Relaxed structures from a DFT study of CH3CHCHCH2 adsorbed on Mo(110)

They can include metastable forms and reference structures, such as a clean host or a free molecule. Learned potentials proposed many of the starting structures, and made any amorphous part.

A slab (C4H7Mo64), relaxed in rev-vdW-DF2 with the first 32 atoms held:
75
Lattice="10.9074 0 0 -3.6358 10.2836 0 0 0 22.5" pbc="T T F"
Mo 0 0 6
Mo 2.727 0 6
Mo 5.454 0 6
Mo 8.181 0 6
Mo -0.909 2.571 6
Mo 1.818 2.571 6
Mo 4.545 2.571 6
Mo 7.272 2.571 6
Mo -1.818 5.142 6
Mo 0.909 5.142 6
Mo 3.636 5.142 6
Mo 6.363 5.142 6
Mo -2.727 7.713 6
Mo 0 7.713 6
Mo 2.727 7.713 6
Mo 5.454 7.713 6
Mo 0.909 1.285 8.226
Mo 3.636 1.285 8.226
Mo 6.363 1.285 8.226
Mo 9.089 1.285 8.226
Mo 0 3.856 8.226
Mo 2.727 3.856 8.226
Mo 5.454 3.856 8.226
Mo 8.181 3.856 8.226
Mo -0.909 6.427 8.226
Mo 1.818 6.427 8.226
Mo 4.545 6.427 8.226
Mo 7.272 6.427 8.226
Mo -1.818 8.998 8.226
Mo 0.909 8.998 8.226
Mo 3.636 8.998 8.226
Mo 6.363 8.998 8.226
Mo 2.724 -0.001 10.455
Mo 5.461 0.001 10.462
Mo 1.809 2.582 10.467
Mo 4.547 2.576 10.459
Mo 7.284 2.566 10.468
Mo 9.993 2.568 10.464
Mo -1.81 5.135 10.468
Mo 0.925 5.149 10.452
Mo 3.64 5.144 10.461
Mo 6.367 5.139 10.459
Mo -2.728 7.713 10.46
Mo -0.004 7.708 10.464
Mo 2.727 7.713 10.471
Mo 5.451 7.715 10.466
Mo 4.546 10.271 10.454
Mo 7.265 10.273 10.46
Mo 3.7 1.249 12.595
Mo 1.008 1.258 12.614
Mo 6.357 1.269 12.594
Mo 9.105 1.294 12.634
Mo 2.718 3.837 12.625
Mo 5.42 3.837 12.58
Mo 1.812 6.439 12.597
Mo 4.542 6.417 12.605
Mo 7.266 6.448 12.576
Mo -0.904 6.461 12.599
Mo -1.809 9.007 12.613
Mo 0.917 8.998 12.611
Mo 3.652 8.995 12.609
Mo 6.367 9.009 12.609
Mo -0.017 3.884 12.688
Mo 8.157 3.854 12.663
C 1.05 2.864 14.431
C 9.436 2.989 14.512
H 1.016 1.739 14.642
H 7.488 4.202 14.562
H 9.431 1.852 14.658
C -0.162 3.565 14.839
H 1.979 3.256 14.896
C 8.256 3.636 15.213
H -0.109 4.392 15.551
H 7.637 2.892 15.731
H 8.583 4.42 15.912

A slab (C4H7Mo64), relaxed in rev-vdW-DF2 with the first 32 atoms held:
75
Lattice="10.9074 0 0 -3.6358 10.2836 0 0 0 22.5" pbc="T T F"
Mo 0 0 6
Mo 2.727 0 6
Mo 5.454 0 6
Mo 8.181 0 6
Mo -0.909 2.571 6
Mo 1.818 2.571 6
Mo 4.545 2.571 6
Mo 7.272 2.571 6
Mo -1.818 5.142 6
Mo 0.909 5.142 6
Mo 3.636 5.142 6
Mo 6.363 5.142 6
Mo -2.727 7.713 6
Mo 0 7.713 6
Mo 2.727 7.713 6
Mo 5.454 7.713 6
Mo 0.909 1.285 8.226
Mo 3.636 1.285 8.226
Mo 6.363 1.285 8.226
Mo 9.089 1.285 8.226
Mo 0 3.856 8.226
Mo 2.727 3.856 8.226
Mo 5.454 3.856 8.226
Mo 8.181 3.856 8.226
Mo -0.909 6.427 8.226
Mo 1.818 6.427 8.226
Mo 4.545 6.427 8.226
Mo 7.272 6.427 8.226
Mo -1.818 8.998 8.226
Mo 0.909 8.998 8.226
Mo 3.636 8.998 8.226
Mo 6.363 8.998 8.226
Mo 2.729 0.017 10.45
Mo 0 0.005 10.47
Mo 5.447 0.001 10.458
Mo 8.184 0 10.457
Mo -0.909 2.572 10.46
Mo 1.82 2.572 10.47
Mo 4.546 2.57 10.471
Mo 7.275 2.574 10.462
Mo 0.912 5.138 10.45
Mo 3.636 5.141 10.47
Mo 6.346 5.135 10.456
Mo 9.08 5.149 10.471
Mo -2.729 7.724 10.461
Mo -0.01 7.719 10.463
Mo 2.724 7.706 10.454
Mo 5.464 7.701 10.48
Mo 0.903 1.276 12.613
Mo 3.62 1.282 12.604
Mo 6.354 1.288 12.607
Mo 9.081 1.28 12.615
Mo 0.004 3.844 12.604
Mo 5.468 3.841 12.595
Mo 8.186 3.837 12.602
Mo 2.727 3.855 12.6
Mo -0.84 6.387 12.606
Mo 1.803 6.436 12.591
Mo 4.544 6.433 12.641
Mo -1.846 8.99 12.623
Mo 0.921 8.998 12.594
Mo 3.585 9.036 12.584
Mo 6.258 9.03 12.649
Mo 7.302 6.439 12.706
C -2.113 7.331 14.346
C 6.308 7.429 14.58
H -2.008 8.448 14.614
H 4.117 6.859 14.684
H 6.408 8.564 14.684
H -1.216 6.806 14.773
C 7.552 6.75 14.859
C 5.072 6.915 15.295
H 7.587 5.902 15.548
H 5.243 5.921 15.728
H 4.761 7.61 16.094

A slab (C4H7Mo64), relaxed in rev-vdW-DF2 with the first 32 atoms held:
75
Lattice="10.9074 0 0 -3.6358 10.2836 0 0 0 22.5" pbc="T T F"
Mo 0 0 6
Mo 2.727 0 6
Mo 5.454 0 6
Mo 8.181 0 6
Mo -0.909 2.571 6
Mo 1.818 2.571 6
Mo 4.545 2.571 6
Mo 7.272 2.571 6
Mo -1.818 5.142 6
Mo 0.909 5.142 6
Mo 3.636 5.142 6
Mo 6.363 5.142 6
Mo -2.727 7.713 6
Mo 0 7.713 6
Mo 2.727 7.713 6
Mo 5.454 7.713 6
Mo 0.909 1.285 8.226
Mo 3.636 1.285 8.226
Mo 6.363 1.285 8.226
Mo 9.089 1.285 8.226
Mo 0 3.856 8.226
Mo 2.727 3.856 8.226
Mo 5.454 3.856 8.226
Mo 8.181 3.856 8.226
Mo -0.909 6.427 8.226
Mo 1.818 6.427 8.226
Mo 4.545 6.427 8.226
Mo 7.272 6.427 8.226
Mo -1.818 8.998 8.226
Mo 0.909 8.998 8.226
Mo 3.636 8.998 8.226
Mo 6.363 8.998 8.226
Mo 1.831 2.59 10.447
Mo 7.267 2.576 10.446
Mo 2.716 0.009 10.472
Mo 5.455 0.002 10.451
Mo -0.89 2.562 10.482
Mo 4.545 2.572 10.456
Mo -1.815 5.141 10.458
Mo 0.91 5.141 10.466
Mo 3.643 5.143 10.476
Mo 6.363 5.143 10.464
Mo -2.725 7.709 10.465
Mo -0.001 7.711 10.452
Mo 2.729 7.712 10.47
Mo 5.456 7.7 10.473
Mo 4.547 10.279 10.466
Mo 7.262 10.265 10.45
Mo 3.687 1.248 12.595
Mo 6.352 1.285 12.607
Mo 9.023 1.325 12.599
Mo 2.751 3.829 12.619
Mo -0.057 3.852 12.635
Mo 5.47 3.856 12.596
Mo 8.172 3.862 12.606
Mo -0.902 6.425 12.614
Mo 1.811 6.442 12.586
Mo 4.554 6.442 12.615
Mo 7.278 6.441 12.607
Mo -1.752 8.956 12.601
Mo 0.919 8.99 12.617
Mo 3.629 8.995 12.587
Mo 6.424 9.016 12.634
Mo 0.958 1.263 12.702
C 10.32 0.63 14.377
H 9.368 1.232 14.627
C 0.841 2.715 14.568
H -0.129 3.323 14.659
H 2.6 4.136 14.738
H 6.568 9.9 14.831
C 0.624 1.308 14.862
C 1.999 3.366 15.306
H 1.286 0.796 15.564
H 2.711 2.618 15.682
H 1.626 3.966 16.154

A slab (C4H7Mo64), relaxed in rev-vdW-DF2 with the first 32 atoms held:
75
Lattice="10.9074 0 0 -3.6358 10.2836 0 0 0 22.5" pbc="T T F"
Mo 0 0 6
Mo 2.727 0 6
Mo 5.454 0 6
Mo 8.181 0 6
Mo -0.909 2.571 6
Mo 1.818 2.571 6
Mo 4.545 2.571 6
Mo 7.272 2.571 6
Mo -1.818 5.142 6
Mo 0.909 5.142 6
Mo 3.636 5.142 6
Mo 6.363 5.142 6
Mo -2.727 7.713 6
Mo 0 7.713 6
Mo 2.727 7.713 6
Mo 5.454 7.713 6
Mo 0.909 1.285 8.226
Mo 3.636 1.285 8.226
Mo 6.363 1.285 8.226
Mo 9.089 1.285 8.226
Mo 0 3.856 8.226
Mo 2.727 3.856 8.226
Mo 5.454 3.856 8.226
Mo 8.181 3.856 8.226
Mo -0.909 6.427 8.226
Mo 1.818 6.427 8.226
Mo 4.545 6.427 8.226
Mo 7.272 6.427 8.226
Mo -1.818 8.998 8.226
Mo 0.909 8.998 8.226
Mo 3.636 8.998 8.226
Mo 6.363 8.998 8.226
Mo 4.543 2.554 10.45
Mo 2.726 0.001 10.471
Mo 5.451 -0.001 10.47
Mo 8.181 -0.001 10.46
Mo 1.825 2.57 10.458
Mo 7.271 2.566 10.47
Mo 9.995 2.571 10.457
Mo 0.912 5.148 10.454
Mo 3.645 5.136 10.463
Mo 6.365 5.131 10.461
Mo 9.079 5.154 10.48
Mo -2.71 7.719 10.456
Mo 0 7.713 10.47
Mo 2.724 7.717 10.45
Mo 5.463 7.705 10.471
Mo 7.268 10.281 10.462
Mo 0.918 1.283 12.607
Mo 3.651 1.289 12.603
Mo 6.369 1.294 12.613
Mo 9.098 1.291 12.615
Mo 0.051 3.818 12.584
Mo 8.286 3.824 12.648
Mo 2.715 3.857 12.594
Mo 5.481 3.865 12.623
Mo -0.909 6.422 12.641
Mo 1.833 6.418 12.591
Mo 4.476 6.468 12.606
Mo -1.832 9.013 12.595
Mo 0.909 9 12.6
Mo 3.631 9.011 12.604
Mo 6.358 9.018 12.602
Mo 7.241 6.416 12.706
C 5.748 5.523 14.346
H 5.643 4.406 14.614
C 8.235 5.422 14.579
H 8.13 4.287 14.681
H -0.481 5.98 14.683
H 4.852 6.049 14.774
C 6.991 6.103 14.86
C -1.436 5.931 15.294
H 6.957 6.951 15.548
H -1.601 6.928 15.726
H -1.128 5.237 16.094

A slab (C4H7Mo64), relaxed in rev-vdW-DF2 with the first 32 atoms held:
75
Lattice="10.9074 0 0 -3.6358 10.2836 0 0 0 22.5" pbc="T T F"
Mo 0 0 6
Mo 2.727 0 6
Mo 5.454 0 6
Mo 8.181 0 6
Mo -0.909 2.571 6
Mo 1.818 2.571 6
Mo 4.545 2.571 6
Mo 7.272 2.571 6
Mo -1.818 5.142 6
Mo 0.909 5.142 6
Mo 3.636 5.142 6
Mo 6.363 5.142 6
Mo -2.727 7.713 6
Mo 0 7.713 6
Mo 2.727 7.713 6
Mo 5.454 7.713 6
Mo 0.909 1.285 8.226
Mo 3.636 1.285 8.226
Mo 6.363 1.285 8.226
Mo 9.089 1.285 8.226
Mo 0 3.856 8.226
Mo 2.727 3.856 8.226
Mo 5.454 3.856 8.226
Mo 8.181 3.856 8.226
Mo -0.909 6.427 8.226
Mo 1.818 6.427 8.226
Mo 4.545 6.427 8.226
Mo 7.272 6.427 8.226
Mo -1.818 8.998 8.226
Mo 0.909 8.998 8.226
Mo 3.636 8.998 8.226
Mo 6.363 8.998 8.226
Mo 4.557 2.588 10.447
Mo -0.931 10.271 10.441
Mo 0.003 0.002 10.468
Mo 5.44 0.01 10.471
Mo 8.18 0.001 10.454
Mo -0.901 2.564 10.461
Mo 1.83 2.557 10.48
Mo 7.274 2.574 10.462
Mo 0.908 5.143 10.453
Mo 3.638 5.139 10.47
Mo 6.374 5.144 10.469
Mo 9.087 5.142 10.46
Mo -2.722 7.708 10.48
Mo 0.002 7.71 10.457
Mo 2.727 7.712 10.453
Mo 5.457 7.714 10.472
Mo 6.417 1.239 12.597
Mo 9.074 1.278 12.581
Mo 5.467 3.795 12.634
Mo -0.009 3.886 12.574
Mo 2.691 3.906 12.607
Mo 8.175 3.851 12.61
Mo -0.906 6.426 12.605
Mo 1.821 6.435 12.61
Mo 4.543 6.439 12.592
Mo 7.269 6.416 12.618
Mo -1.79 8.986 12.603
Mo 0.954 8.963 12.588
Mo 3.651 8.99 12.615
Mo 6.357 8.995 12.594
Mo 0.944 1.286 12.707
Mo 3.664 1.285 12.691
C 3.815 2.888 14.402
H 0.211 1.846 14.482
C 2.305 0.85 14.663
H 2.952 3.576 14.694
C 3.639 1.479 14.821
H 4.753 3.335 14.82
H -1.297 10.078 14.984
C 1.07 1.541 15.211
H 4.377 1.017 15.48
H 1.298 2.499 15.699
H 0.536 0.878 15.905
